Relaxed structures: amorphous SiO2/HfO2 with an oxide layer of 50% Ga and 50% Te

Each slab has the added oxide between SiO2 below and HfO2 above. Learned potentials melted, quenched and relaxed it. DFT then relaxed only its middle, for up to 12 steps.

A slab (Ga4Hf24O110Si24Te4), relaxed in r2SCAN:
166
Lattice="10.5 0 0 0 10.5 0 0 0 30" pbc="T T F"
O 1.678 7.81 5.493
O 2.26 10.498 5.726
O 1.025 2.388 5.936
O 1.518 5.007 5.991
O 9.948 6.637 5.958
O 4.038 8.484 6.145
O 7.526 5.428 6.264
Si 1.042 6.544 6.275
Si 2.509 8.99 6.251
Si 2.102 1.363 6.601
O 3.497 2.172 6.591
O 5.216 6.1 6.626
O 5.747 3.474 6.666
Si 0.705 3.779 6.711
O 9.637 4.157 6.684
O 5.687 0.768 6.751
Si 9.001 5.64 6.813
Si 6.244 4.941 7.112
Si 4.978 2.168 7.206
Si 4.938 7.596 7.154
O 6.199 8.6 7.426
O 2.074 9.091 7.804
O 1.365 6.654 7.874
Si 6.011 10.142 7.893
O 1.629 1.094 8.15
O 0.963 3.523 8.313
O 8.922 6.267 8.305
O 4.189 7.248 8.522
O 7.383 0.137 8.56
O 9.574 1.588 8.609
O 6.573 4.87 8.719
O 4.911 2.234 8.849
Si 1.471 7.997 8.799
O 4.709 10.22 8.918
Si 0.591 2.062 8.953
O 10.448 8.305 9.226
Si 8.236 1.189 9.428
Si 9.397 7.129 9.585
O 7.55 2.61 9.776
Si 4.693 1.054 9.91
Si 6.904 4.055 10.098
Si 3.771 7.127 10.131
O 2.189 7.49 10.126
O 10.31 6.002 10.41
O 0.786 1.742 10.503
O 8.33 7.955 10.463
O 3.381 1.677 10.581
O 8.673 0.249 10.704
O 3.845 5.638 10.754
O 7.913 5.028 10.936
O 5.792 0.813 11.05
O 5.608 3.851 11.051
Si 2.059 1.092 11.234
O 2.317 10.012 11.183
O 4.207 8.159 11.315
Si 8.507 9.291 11.453
O 1.176 4.114 11.841
Si 4.519 4.67 11.905
Te 0.68 5.92 12.044
Si 3.301 9.199 12.242
O 7.062 9.324 12.194
O 9.811 9.004 12.383
Si 6.045 0.057 12.49
Si 8.119 5.016 12.565
O 1.883 1.634 12.748
O 3.508 3.657 12.652
O 4.518 10.059 12.929
Si 2.005 3.237 13.014
O 7.681 3.57 13.009
O 9.68 5.391 12.986
O 4.999 5.543 13.142
O 7.405 6.268 13.289
O 2.181 8.795 13.345
O 6.707 0.966 13.592
Ga 0.447 9.568 13.72
Si 6.084 6.089 14.227
Ga 7.487 2.394 14.371
O 10.192 0.641 14.537
O 1.366 3.497 14.45
O 5.562 7.607 14.522
Ga 0.097 2.366 15.157
O 8.952 3.151 15.392
O 0.164 8.805 15.373
O 6.401 5.166 15.478
Te 4.495 8.653 15.679
O 6.39 2.532 15.839
Te 9.755 7.042 16.069
O 5.964 9.654 16.163
O 4.088 1.133 16.547
O 1.043 1.36 16.562
Hf 9.803 10.315 16.611
O 8.155 0.798 16.715
Ga 6.087 0.925 16.798
Hf 7.456 4.021 16.9
O 0.833 6.647 16.994
O 4.434 7.304 16.959
O 8.446 5.925 17.094
O 9.104 8.401 17.261
Te 2.662 1.591 17.636
O 9.084 3.359 18.231
O 6.583 2.78 18.327
O 2.56 10.379 18.348
O 6.377 5.235 18.487
O 6.499 0.258 18.599
O 9.852 0.307 18.593
O 2.919 5.164 18.594
Hf 4.615 6.418 18.778
Hf 8.153 1.55 18.903
Hf 1.351 6.547 18.978
Hf 7.983 6.652 19.026
O 9.921 5.894 19.186
O 6.088 7.747 19.254
O 3.196 7.648 19.505
O 0.842 8.351 19.658
O 1.051 3.055 19.901
O 4.485 2.879 20.142
Hf 9.81 4.064 20.085
O 8.366 8.316 20.064
Hf 6.458 9.503 20.131
Hf 6.244 3.871 20.167
Hf 2.726 9.486 20.175
Hf 9.931 9.609 20.22
Hf 2.81 3.95 20.261
O 8.097 2.855 20.498
O 8.118 0.257 20.64
O 4.695 5.415 20.629
O 7.912 5.418 20.621
O 4.584 10.198 20.605
O 1.317 5.482 20.725
O 1.148 0.145 20.758
O 2.862 4.215 22.324
O 6.365 4.216 22.325
O 9.865 4.217 22.327
O 2.864 9.466 22.313
O 6.362 9.468 22.313
O 9.865 9.471 22.311
O 2.863 1.492 22.507
O 6.364 1.492 22.511
O 9.864 1.497 22.509
O 2.864 6.739 22.518
O 6.365 6.74 22.517
O 9.864 6.742 22.507
Hf 1.113 0.377 22.795
Hf 4.612 0.376 22.793
Hf 8.114 0.379 22.794
Hf 1.113 5.625 22.808
Hf 4.614 5.626 22.809
Hf 8.115 5.625 22.809
Hf 2.864 2.958 23.903
Hf 6.364 2.958 23.905
Hf 9.864 2.958 23.907
Hf 2.864 8.214 23.9
Hf 6.365 8.215 23.899
Hf 9.865 8.213 23.894
O 1.114 1.809 24.326
O 4.612 1.809 24.323
O 8.114 1.809 24.327
O 1.115 4.251 24.28
O 4.612 4.251 24.278
O 8.113 4.251 24.281
O 1.109 7.064 24.329
O 4.614 7.064 24.332
O 8.118 7.065 24.329
O 1.113 9.504 24.265
O 4.612 9.505 24.267
O 8.11 9.504 24.263

A slab (Ga4Hf24O110Si24Te4), relaxed in r2SCAN:
166
Lattice="10.5 0 0 0 10.5 0 0 0 30" pbc="T T F"
O 0.426 2.668 5.492
O 3.056 2.138 5.614
O 5.72 2.302 5.557
O 8.345 2.953 5.644
O 6.562 4.777 6.122
Si 6.883 3.196 6.252
Si 4.426 1.811 6.405
Si 1.737 2.535 6.448
Si 9.728 3.36 6.352
O 4.343 6.039 6.447
O 10.031 4.957 6.478
O 3.531 8.483 6.525
O 1.696 6.511 6.626
O 4.562 0.267 6.781
Si 3.181 6.99 7.027
O 1.871 3.975 7.216
Si 5.746 5.693 7.171
Si 0.891 5.282 7.317
O 1.403 1.349 7.524
Si 4.098 9.515 7.648
O 6.633 6.939 7.659
O 4.299 2.592 7.828
O 6.863 2.815 7.847
O 9.836 2.84 7.907
O 9.449 0.381 8.382
Si 0.095 1.511 8.479
O 5.412 4.876 8.533
O 10.228 8.196 8.507
O 5.341 8.984 8.537
Si 5.512 3.273 8.647
O 3.284 7.019 8.661
O 7.892 8.933 8.709
O 2.936 9.624 8.799
O 0.522 5.616 8.856
Si 6.588 8.017 8.863
Si 9.331 9.433 9.056
Si 0.149 7.032 9.575
Si 2.845 8.222 9.697
O 0.694 1.666 9.97
O 5.826 2.846 10.17
O 1.406 7.787 10.245
O 6.338 7.252 10.259
O 9.534 9.739 10.62
O 9.504 6.836 10.721
O 2.748 3.271 10.829
O 4.222 5.55 11.052
O 3.656 8.316 11.092
Si 1.588 2.19 11.195
O 8.298 3.162 11.209
Si 5.695 6.256 11.364
Si 6.478 3.376 11.592
O 6.714 5.026 11.591
Si 3.677 4.204 11.802
O 2.322 0.925 11.935
O 5 0.624 12.086
Si 9.014 9.863 12.126
O 0.519 2.96 12.18
O 7.4 10.035 12.215
Si 9.775 6.954 12.34
O 4.96 3.452 12.417
O 0.817 6.442 12.386
O 5.351 7.229 12.659
Si 3.898 7.978 12.666
O 9.582 0.767 12.771
O 6.943 2.133 12.809
Te 9.22 2.678 12.765
O 9.552 8.514 12.839
Si 3.575 0.515 12.868
Si 6.386 0.585 12.912
O 2.703 4.593 13.044
O 8.937 5.991 13.296
O 3.714 9.434 13.377
Si 1.842 5.882 13.471
O 2.923 7.091 13.641
O 3.585 1.28 14.288
O 6.206 0.222 14.507
O 6.942 4.844 14.537
O 0.903 5.495 14.733
Ga 8.275 6.042 14.984
Ga 4.384 0.065 15.401
Te 5.753 3.748 15.426
O 7.902 7.617 15.707
O 7.144 2.61 16.018
O 2.966 9.601 16.067
Ga 7.102 0.775 16.19
Te 0.473 4.28 16.178
O 5.088 7.9 16.417
O 9.332 5.225 16.498
O 8.617 0.064 16.808
O 5.416 0.357 16.895
O 5.479 4.862 16.885
Te 3.29 7.92 16.867
O 1.907 5.084 16.999
Ga 6.829 7.749 17.088
O 7.159 6.461 18.441
O 0.101 3.889 18.532
O 3.475 8.964 18.545
O 6.898 8.998 18.504
O 0.245 1.191 18.585
O 3.667 6.437 18.595
O 0.209 9.174 18.719
Hf 9.022 0.042 18.753
O 3.571 1.032 18.774
O 7.14 1.082 18.77
O 3.647 3.912 18.837
O 7.196 3.952 18.812
O 0.167 6.376 18.766
Hf 5.395 5.08 18.939
Hf 8.912 5.218 18.919
Hf 5.405 0.067 18.969
Hf 1.832 0.021 19.111
Hf 1.922 5.225 19.052
Hf 7.181 2.54 20.234
Hf 0.129 2.593 20.176
Hf 0.107 7.808 20.189
Hf 7.137 7.823 20.203
Hf 3.635 2.522 20.261
Hf 3.682 7.753 20.27
O 8.96 1.455 20.363
O 5.436 6.646 20.373
O 8.809 6.665 20.383
O 5.39 1.458 20.47
O 1.942 6.721 20.482
O 8.795 9.21 20.529
O 1.833 1.438 20.551
O 8.993 4.005 20.631
O 5.328 9.219 20.603
O 5.405 3.945 20.683
O 1.809 3.966 20.662
O 1.952 9.237 20.674
O 0.134 2.834 22.337
O 3.636 2.834 22.333
O 7.143 2.832 22.337
O 0.133 8.085 22.326
O 3.635 8.086 22.327
O 7.139 8.081 22.328
O 0.133 0.112 22.52
O 3.637 0.112 22.522
O 7.136 0.109 22.518
O 0.132 5.359 22.528
O 3.633 5.358 22.53
O 7.136 5.358 22.529
Hf 1.881 4.244 22.819
Hf 5.384 4.246 22.82
Hf 8.884 4.241 22.823
Hf 1.883 9.498 22.806
Hf 5.385 9.495 22.81
Hf 8.885 9.491 22.806
Hf 0.133 1.577 23.916
Hf 3.636 1.58 23.915
Hf 7.137 1.574 23.916
Hf 0.132 6.833 23.912
Hf 3.632 6.834 23.913
Hf 7.135 6.831 23.915
O 1.884 0.43 24.335
O 5.389 0.43 24.338
O 8.883 0.425 24.336
O 1.886 2.871 24.29
O 5.383 2.872 24.29
O 8.885 2.869 24.298
O 1.881 5.684 24.343
O 5.384 5.686 24.342
O 8.882 5.682 24.346
O 1.881 8.125 24.279
O 5.38 8.126 24.285
O 8.884 8.123 24.284

A slab (Ga4Hf24O110Si24Te4), relaxed in r2SCAN:
166
Lattice="10.5 0 0 0 10.5 0 0 0 30" pbc="T T F"
O 8.34 2.939 5.478
O 9.342 5.638 5.717
O 2.795 9.296 5.908
O 0.24 7.899 6.041
O 4.373 0.968 6.066
O 0.444 3.66 6.076
Si 9.357 4.074 6.164
O 2.63 5.498 6.182
O 7.881 7.636 6.438
O 5.598 9.187 6.488
O 5.832 3.13 6.606
Si 9.432 7.019 6.585
Si 4.148 9.952 6.613
O 2.979 3.093 6.683
Si 1.805 4.212 6.808
O 5.072 6.774 6.775
Si 1.552 8.604 6.781
Si 4.413 2.364 6.914
Si 7.42 2.819 6.886
Si 6.339 7.835 7.052
Si 3.541 6.37 7.23
O 8.438 3.956 7.562
O 2.469 7.542 7.645
O 0.802 9.751 7.644
O 7.462 1.465 7.819
O 9.897 6.681 8.125
O 3.784 10.035 8.206
O 1.189 4.68 8.264
O 4.423 2.023 8.502
O 3.766 5.393 8.505
O 6.7 7.83 8.63
Si 0.62 0.262 8.883
O 9.77 1.144 8.87
O 1.883 1.278 8.884
Si 3.447 0.871 9.067
Si 0.252 5.694 9.125
Si 8.202 1.289 9.274
O 7.753 2.682 9.988
O 9.639 4.908 10.024
Si 4.322 5.284 10.02
O 5.893 5.722 9.957
Si 6.531 7.203 10.126
O 0.796 9.808 10.179
O 1.03 6.541 10.264
O 7.997 0.173 10.467
O 3.85 0.516 10.567
O 4.218 3.774 10.666
O 8.028 6.974 10.681
O 3.581 6.294 10.986
Si 8.817 5.674 11.2
O 5.736 8.101 11.228
Si 7.589 3.051 11.554
Si 0.892 9.713 11.776
O 7.864 4.586 11.899
Si 0.875 6.638 11.89
Si 8.572 0.458 11.983
O 6.139 2.662 12.109
Si 3.626 0.467 12.155
Si 4.628 3.251 12.16
O 8.682 2.062 12.267
O 9.845 6.244 12.307
O 1.053 8.206 12.286
O 10.028 10.381 12.305
O 2.087 0.054 12.452
O 3.769 1.979 12.708
Ga 3.51 5.93 12.777
Si 5.238 8.392 12.772
O 4.671 9.93 12.803
O 1.719 5.737 12.901
O 7.611 10.412 13.129
O 4.462 4.44 13.229
O 4.155 7.448 13.478
O 6.53 8.21 13.756
O 9.131 8.579 14.225
Si 7.622 9.253 14.257
O 9.499 3.638 14.705
Te 10.149 1.865 14.981
O 6.939 3.984 15.002
Te 10.13 7.328 15.209
O 8.52 6.254 15.327
O 1.28 2.379 15.667
O 7.353 9.894 15.68
Te 5.211 3.31 15.845
O 2.8 5.455 15.918
Te 8.417 4.496 16.083
O 9.226 1.636 16.619
Ga 4.133 6.47 16.565
O 10.112 8.385 16.723
Hf 1.877 3.981 16.826
O 0.031 4.998 16.84
O 4.826 8.094 16.755
O 6.296 2.09 16.946
O 5.299 4.966 16.934
Ga 7.443 0.559 16.998
O 3.752 2.506 17.05
O 6 10.402 18.262
O 8.537 0.024 18.455
O 0.714 3.234 18.534
O 2.89 4.324 18.527
Hf 4.765 1.549 18.643
O 0.88 6.808 18.646
O 3.832 6.763 18.645
O 8.826 6.787 18.616
Hf 4.699 8.752 18.618
O 3.437 10.349 18.57
O 0.597 10.367 18.63
O 8.652 3.369 18.777
Hf 10.199 8.493 18.811
Hf 9.981 1.596 18.961
Hf 10.095 5.119 18.954
O 5.427 3.385 19.132
Ga 4.626 5.033 19.053
O 6.309 5.442 19.868
O 6.327 8.469 19.863
Hf 7.208 3.435 20.14
Hf 2.284 6.82 20.128
Hf 7.37 10.327 20.1
Hf 2.092 10.377 20.106
O 6.309 1.499 20.216
Hf 2.107 3.388 20.182
Hf 7.588 6.893 20.172
O 1.093 8.577 20.333
O 0.974 1.622 20.405
O 3.517 1.72 20.388
O 0.963 5.079 20.456
O 3.588 8.592 20.513
O 8.86 8.686 20.507
O 8.811 1.477 20.601
O 8.755 5.127 20.628
O 3.575 5.106 20.697
O 2.409 3.368 22.247
O 7.66 3.367 22.238
O 2.41 6.867 22.249
O 7.661 6.867 22.238
O 2.409 10.369 22.248
O 7.66 10.368 22.238
O 4.935 3.363 22.443
O 10.187 3.364 22.438
O 4.935 6.862 22.441
O 10.188 6.865 22.436
O 4.934 10.363 22.443
O 10.186 10.363 22.439
Hf 3.821 1.614 22.735
Hf 9.074 1.613 22.723
Hf 3.821 5.113 22.734
Hf 9.074 5.114 22.723
Hf 3.823 8.613 22.733
Hf 9.074 8.613 22.722
Hf 1.156 3.363 23.831
Hf 6.411 3.362 23.825
Hf 1.156 6.863 23.83
Hf 6.41 6.862 23.824
Hf 1.157 10.362 23.831
Hf 6.411 10.362 23.825
O 2.451 1.616 24.207
O 7.704 1.616 24.195
O 2.451 5.113 24.206
O 7.703 5.115 24.193
O 2.451 8.615 24.204
O 7.703 8.614 24.192
O 0.01 1.613 24.251
O 5.264 1.612 24.256
O 0.009 5.114 24.252
O 5.263 5.113 24.256
O 0.009 8.612 24.253
O 5.263 8.612 24.256

A slab (Ga4Hf24O110Si24Te4), relaxed in r2SCAN:
166
Lattice="10.5 0 0 0 10.5 0 0 0 29" pbc="T T F"
O 6.88 1.986 5.044
O 9.453 3.037 5.034
O 0.9 5.006 5.137
O 8.8 5.603 5.258
O 7.811 8.13 5.279
O 8.746 0.333 5.417
O 3.539 5.602 5.435
O 6.226 5.941 5.537
Si 8.409 1.913 5.62
O 1.839 7.519 5.648
O 4.389 0.881 5.696
O 4.967 3.49 5.743
Si 9.922 4.499 5.654
Si 2.026 5.938 5.901
Si 7.684 6.596 5.88
O 2.057 10.131 5.948
Si 5.539 1.998 5.967
O 10.185 8.838 5.966
Si 8.664 9.329 6.027
Si 4.941 5.082 6.054
Si 1.22 8.806 6.391
Si 3.386 0.126 6.738
O 8.416 2.32 7.191
O 10.035 4.465 7.283
O 3.985 9.291 7.424
O 5.978 1.661 7.513
O 1.813 5.718 7.502
O 7.998 6.759 7.495
O 8.048 9.364 7.547
O 4.933 5.23 7.657
O 3.024 1.074 7.981
O 1.264 8.725 8.012
O 1.68 3.224 8.08
Si 0.859 4.606 8.197
O 5.887 7.891 8.206
Si 7.259 2.281 8.306
Si 7.469 8.053 8.347
Si 4.512 8.521 8.725
Si 2.818 2.4 8.845
O 4.227 3.119 8.938
O 6.725 3.723 8.938
Si 5.208 4.366 8.983
O 9.978 10.446 9.143
O 3.53 7.337 9.248
Si 0.634 9.322 9.373
O 7.844 1.44 9.566
O 0.456 4.968 9.661
O 8.008 7.716 9.866
O 4.733 9.495 10.009
O 0.023 8.053 10.138
Si 9.245 0.939 10.207
O 4.801 5.278 10.281
O 2.342 2.301 10.37
O 1.663 10.009 10.408
O 10.201 2.21 10.519
Si 3.744 6.491 10.626
Si 9.246 7.492 10.94
Si 0.803 5.333 11.177
O 2.281 6.038 11.208
Si 1.082 2.456 11.355
O 8.995 0.24 11.649
O 9.922 6.119 11.579
Si 4.604 9.128 11.604
O 4.436 7.5 11.696
O 5.717 2.255 11.906
O 0.941 3.939 12.006
Si 1.748 10.244 12.033
O 8.779 8.254 12.278
O 3.276 9.793 12.295
O 1.369 1.284 12.425
O 5.878 9.699 12.385
Te 7.119 3.41 12.48
O 0.553 9.402 12.767
Si 9.406 9.652 12.817
Ga 5.918 0.836 13.099
O 6.299 4.675 13.471
O 7.39 2.023 13.841
O 8.849 10.018 14.261
O 3.29 2.965 14.536
O 2.386 10.417 14.693
O 5.255 0.851 14.809
Ga 3.475 1.292 15.272
Te 4.209 4.444 15.315
Te 1.988 8.72 15.356
Ga 6.564 1.994 15.613
Te 7.456 6.519 15.681
O 5.683 6.539 16.027
O 5.599 3.437 16.087
O 0.328 9.164 16.06
Hf 8.983 9.9 16.321
O 7.748 1.081 16.618
O 8.006 5.027 16.626
O 8.077 8.184 16.824
O 3.252 4.581 16.917
O 2.977 8.566 16.915
O 3.271 1.295 17.015
O 9.409 10.399 18.211
O 9.797 6.052 18.367
O 9.228 2.942 18.568
O 1.351 2.999 18.603
O 6.722 3.016 18.607
Hf 8.308 4.778 18.717
O 1.385 10.009 18.65
Hf 2.528 1.264 18.761
Hf 7.951 1.332 18.825
Hf 2.7 4.542 18.849
O 1.984 6.511 18.827
O 7.105 6.566 18.783
O 6.93 9.854 18.752
Ga 7.939 8.235 18.854
Hf 2.694 8.454 18.95
O 3.735 2.707 19.524
O 3.812 10.322 19.454
O 4.467 5.033 19.697
O 4.464 7.975 19.769
O 9.468 8.24 19.897
Hf 0.239 6.431 20.043
Hf 0.005 10.034 20.107
Hf 0.031 2.966 20.179
Hf 5.53 3.172 20.152
Hf 5.727 6.481 20.221
Hf 5.553 9.83 20.202
O 9.272 1.193 20.412
O 9.483 4.74 20.444
O 6.449 1.247 20.522
O 1.364 1.24 20.631
O 1.519 4.678 20.61
O 1.441 8.31 20.622
O 6.821 4.726 20.668
O 6.8 8.241 20.74
O 0.289 2.979 22.3
O 5.54 2.983 22.308
O 0.288 6.482 22.3
O 5.54 6.484 22.307
O 0.29 9.983 22.304
O 5.541 9.986 22.308
O 2.82 2.985 22.495
O 8.069 2.986 22.502
O 2.819 6.483 22.5
O 8.069 6.487 22.507
O 2.821 9.982 22.499
O 8.071 9.988 22.502
Hf 1.706 1.233 22.781
Hf 6.955 1.236 22.791
Hf 1.707 4.732 22.782
Hf 6.957 4.736 22.792
Hf 1.707 8.233 22.784
Hf 6.958 8.237 22.79
Hf 4.291 2.983 23.891
Hf 9.545 2.983 23.889
Hf 4.294 6.482 23.892
Hf 9.547 6.483 23.892
Hf 4.293 9.983 23.891
Hf 9.544 9.985 23.891
O 0.343 1.234 24.26
O 3.148 1.236 24.307
O 5.591 1.233 24.268
O 8.4 1.237 24.316
O 0.343 4.731 24.257
O 3.148 4.733 24.312
O 5.592 4.734 24.266
O 8.402 4.734 24.318
O 0.343 8.228 24.259
O 3.149 8.234 24.313
O 5.591 8.233 24.263
O 8.401 8.239 24.317

A slab (Ga4Hf24O110Si24Te4), relaxed in r2SCAN:
166
Lattice="10.5 0 0 0 10.5 0 0 0 30" pbc="T T F"
O 8.882 0.385 5.283
O 0.942 1.291 5.377
O 3.593 0.827 5.51
O 0.524 9.231 5.506
O 6.196 0.616 5.595
O 0.556 6.672 5.737
Si 10.387 0.167 5.863
O 2.601 3.229 6.018
Si 7.65 1.052 6.129
Si 2.325 1.642 6.119
O 7.774 2.646 6.076
O 9.667 4.363 6.234
O 2.803 8.039 6.242
O 5.389 7.23 6.425
Si 1.197 8.036 6.358
Si 4.857 0.524 6.494
O 7.023 5.058 6.499
O 4.294 5.002 6.83
Si 0.125 5.529 6.804
Si 8.195 3.984 6.855
Si 5.708 5.776 7.087
Si 4.173 8.086 7.103
Si 2.924 4.26 7.234
O 4.696 9.592 7.195
O 10.269 0.291 7.473
O 1.544 5.079 7.464
O 7.701 0.554 7.681
O 2.305 1.253 7.722
O 4.858 1.587 7.752
O 9.619 6.216 7.898
O 0.794 8.129 7.956
O 8.791 8.791 8.378
Si 8.999 10.402 8.383
O 8.339 3.732 8.452
Si 3.509 1.893 8.629
O 3.242 3.494 8.639
O 3.883 7.493 8.596
Si 9.894 7.629 8.634
O 5.988 5.991 8.674
Si 5.093 6.973 9.636
O 9.206 0.585 9.809
O 5.812 8.403 9.926
O 3.532 1.271 10.1
Si 8.395 3.928 10.057
O 9.978 7.334 10.217
O 7.468 2.64 10.531
O 7.896 5.41 10.616
Si 8.112 1.16 10.85
O 9.825 3.738 10.786
O 6.928 0.071 10.949
O 4.835 6.228 11.058
Si 6.534 9.032 11.213
O 7.84 8.099 11.452
Te 0.962 6.86 11.576
Si 3.133 1.419 11.655
Si 8.31 6.567 11.691
O 2.755 2.957 11.941
O 1.922 0.364 12.004
O 8.916 1.334 12.229
Ga 9.708 2.997 12.469
O 1.667 5.345 12.528
O 9.768 6.456 12.491
O 5.541 9.025 12.491
O 4.396 0.951 12.562
Ga 5.495 5.614 12.67
O 1.047 8.395 12.753
O 7.346 6.208 13.031
Si 1.945 3.828 13.073
Si 1.791 9.779 13.206
O 5.526 3.906 13.378
Si 4.733 10.091 13.422
O 0.642 3.018 13.472
O 8.382 3.583 13.672
Te 7.185 2.148 13.788
O 3.273 9.447 13.78
O 4.752 6.448 14.113
O 2.804 4.013 14.395
O 0.892 10.396 14.428
O 8.449 0.988 14.726
O 5.648 10.489 14.657
O 8.397 8.741 14.847
Hf 8.174 6.814 14.868
Hf 4.523 3.611 15.126
O 6.459 2.569 15.538
Si 8.371 10.168 15.617
Si 4.945 6.61 15.683
O 4.001 1.941 16.017
O 9.529 5.99 15.955
O 6.597 6.626 16.063
Ga 5.633 0.86 16.329
O 4.178 7.844 16.3
Te 1.108 10.097 16.319
O 4.468 5.174 16.414
O 9.715 10.203 16.627
O 1.531 1.295 16.838
O 7.227 10.322 16.773
O 4.524 10.312 17.431
Te 10.083 4.78 17.474
O 8.213 4.58 17.762
Hf 3.385 1.44 18.024
O 8.389 8.101 18.05
O 5.444 2.05 18.123
Hf 3.996 8.538 18.177
O 2.799 3.481 18.324
O 8.355 1.625 18.427
Ga 4.004 4.952 18.357
O 3.025 6.597 18.366
Hf 7.16 6.622 18.464
Hf 6.965 3.132 18.628
O 2.312 10.017 18.571
Hf 8.293 9.968 18.633
O 5.839 4.894 18.668
O 10.122 6.171 18.706
O 5.713 7.861 18.733
O 0.018 3.375 19.223
O 10.095 10.394 19.506
O 3.372 1.567 20.101
Hf 9.515 1.841 20.103
Hf 1.895 3.361 20.233
O 3.506 4.913 20.294
O 7.789 6.516 20.338
Hf 2.354 6.702 20.256
O 3.432 8.47 20.275
O 7.764 3.135 20.444
Hf 1.495 10.066 20.375
O 7.545 10.149 20.42
O 0.791 8.047 20.502
O 0.942 1.565 20.783
O 0.981 5.26 20.766
Hf 9.841 6.553 20.756
O 5.309 3.17 21.586
O 5.316 6.689 21.597
O 5.232 10.21 21.675
Hf 4.277 1.449 22.046
O 8.803 1.444 22.028
O 8.901 5.109 22.003
O 8.894 8.126 21.985
O 2.815 3.224 22.137
O 2.717 10.178 22.105
Hf 4.409 4.919 22.183
O 2.928 6.702 22.204
Hf 4.387 8.45 22.168
Hf 7.242 3.182 22.411
Hf 7.242 6.685 22.411
Hf 7.242 10.183 22.414
O 6.352 1.433 23.036
O 6.354 4.933 23.029
O 6.351 8.433 23.038
O 0.327 3.173 23.067
O 0.327 6.678 23.07
O 0.326 10.177 23.079
Hf 9.764 1.431 23.784
Hf 9.766 4.931 23.771
Hf 9.764 8.431 23.779
O 3.404 1.429 23.957
Hf 2.078 3.178 24.004
O 3.406 4.933 23.956
Hf 2.079 6.679 24.006
O 3.408 8.431 23.967
Hf 2.079 10.177 24.009
O 8.55 3.18 24.13
O 8.548 6.675 24.126
O 8.547 10.177 24.137
O 1.039 4.926 24.843
O 1.039 1.431 24.853
O 1.038 8.425 24.851
